Relaxed structures: P3121 Te(10-10) on C2/m As2Te3(201)

6 cells of Te(10-10) on 3 of As2Te3(201), with [0001] along [010]; the film is strained by +1.4% and −3.9% in the plane and +1.0% along its normal. The learned potential PET-MAD placed the film on the substrate, for up to three pairs of terminations. DFT then relaxed up to 6 Å on each side of the interface, with the rest of the substrate held and the rest of the film rigid, and the same atoms of each slab alone.

The strained slab of P3121 Te(10-10) alone (Te108), relaxed in r2SCAN+rVV10:
108
Lattice="-12.0649 0 0 -6.0325 -12.8839 0 0 0 35.84" pbc="T T F"
Te -15.745 -9.995 7.131
Te -9.713 -9.995 7.131
Te -9.713 -5.7 7.131
Te -3.68 -5.7 7.131
Te -9.713 -1.406 7.131
Te -3.68 -1.406 7.131
Te -13.706 -12.578 8.072
Te -7.673 -12.578 8.072
Te -13.706 -8.283 8.072
Te -7.673 -8.283 8.072
Te -13.706 -3.989 8.072
Te -7.673 -3.989 8.072
Te -11.684 -10.042 9.122
Te -5.652 -10.042 9.122
Te -11.684 -5.747 9.122
Te -5.652 -5.747 9.122
Te -11.684 -1.452 9.122
Te -5.652 -1.452 9.122
Te -15.596 -12.21 11.033
Te -9.564 -12.21 11.033
Te -15.596 -7.915 11.033
Te -9.564 -7.915 11.033
Te -9.564 -3.621 11.033
Te -3.532 -3.621 11.033
Te -13.552 -10.48 12.05
Te -7.52 -10.48 12.05
Te -13.552 -6.185 12.05
Te -7.52 -6.185 12.05
Te -7.52 -1.891 12.05
Te -1.487 -1.891 12.05
Te -17.569 -12.23 13.071
Te -11.536 -12.23 13.071
Te -11.536 -7.936 13.071
Te -5.504 -7.936 13.071
Te -11.536 -3.641 13.071
Te -5.504 -3.641 13.071
Te -15.56 -10.08 14.939
Te -9.527 -10.08 14.939
Te -9.527 -5.785 14.939
Te -3.495 -5.785 14.939
Te -9.527 -1.491 14.939
Te -3.495 -1.491 14.939
Te -13.552 -12.627 15.957
Te -7.52 -12.627 15.957
Te -13.552 -8.332 15.957
Te -7.52 -8.332 15.957
Te -13.552 -4.038 15.957
Te -7.52 -4.038 15.957
Te -11.536 -10.083 16.978
Te -5.504 -10.083 16.978
Te -11.536 -5.788 16.978
Te -5.504 -5.788 16.978
Te -11.536 -1.494 16.978
Te -5.504 -1.494 16.978
Te -15.56 -12.227 18.846
Te -9.527 -12.227 18.846
Te -15.56 -7.933 18.846
Te -9.527 -7.933 18.846
Te -9.527 -3.638 18.846
Te -3.495 -3.638 18.846
Te -13.552 -10.48 19.865
Te -7.52 -10.48 19.865
Te -13.552 -6.185 19.865
Te -7.52 -6.185 19.865
Te -7.52 -1.891 19.865
Te -1.487 -1.891 19.865
Te -17.569 -12.23 20.886
Te -11.536 -12.23 20.886
Te -11.536 -7.936 20.886
Te -5.504 -7.936 20.886
Te -11.536 -3.641 20.886
Te -5.504 -3.641 20.886
Te -15.56 -10.08 22.754
Te -9.527 -10.08 22.754
Te -9.527 -5.785 22.754
Te -3.495 -5.785 22.754
Te -9.527 -1.491 22.754
Te -3.495 -1.491 22.754
Te -13.552 -12.627 23.773
Te -7.52 -12.627 23.773
Te -13.552 -8.332 23.773
Te -7.52 -8.332 23.773
Te -13.552 -4.038 23.773
Te -7.52 -4.038 23.773
Te -11.502 -10.059 24.782
Te -5.47 -10.059 24.782
Te -11.502 -5.764 24.782
Te -5.47 -5.764 24.782
Te -11.502 -1.47 24.782
Te -5.47 -1.47 24.782
Te -15.392 -12.193 26.745
Te -9.36 -12.193 26.745
Te -15.392 -7.898 26.745
Te -9.36 -7.898 26.745
Te -9.36 -3.603 26.745
Te -3.327 -3.603 26.745
Te -13.375 -10.449 27.841
Te -7.342 -10.449 27.841
Te -13.375 -6.155 27.841
Te -7.342 -6.155 27.841
Te -7.342 -1.86 27.841
Te -1.31 -1.86 27.841
Te -17.371 -12.152 28.762
Te -11.338 -12.152 28.762
Te -11.338 -7.858 28.762
Te -5.306 -7.858 28.762
Te -11.338 -3.563 28.762
Te -5.306 -3.563 28.762
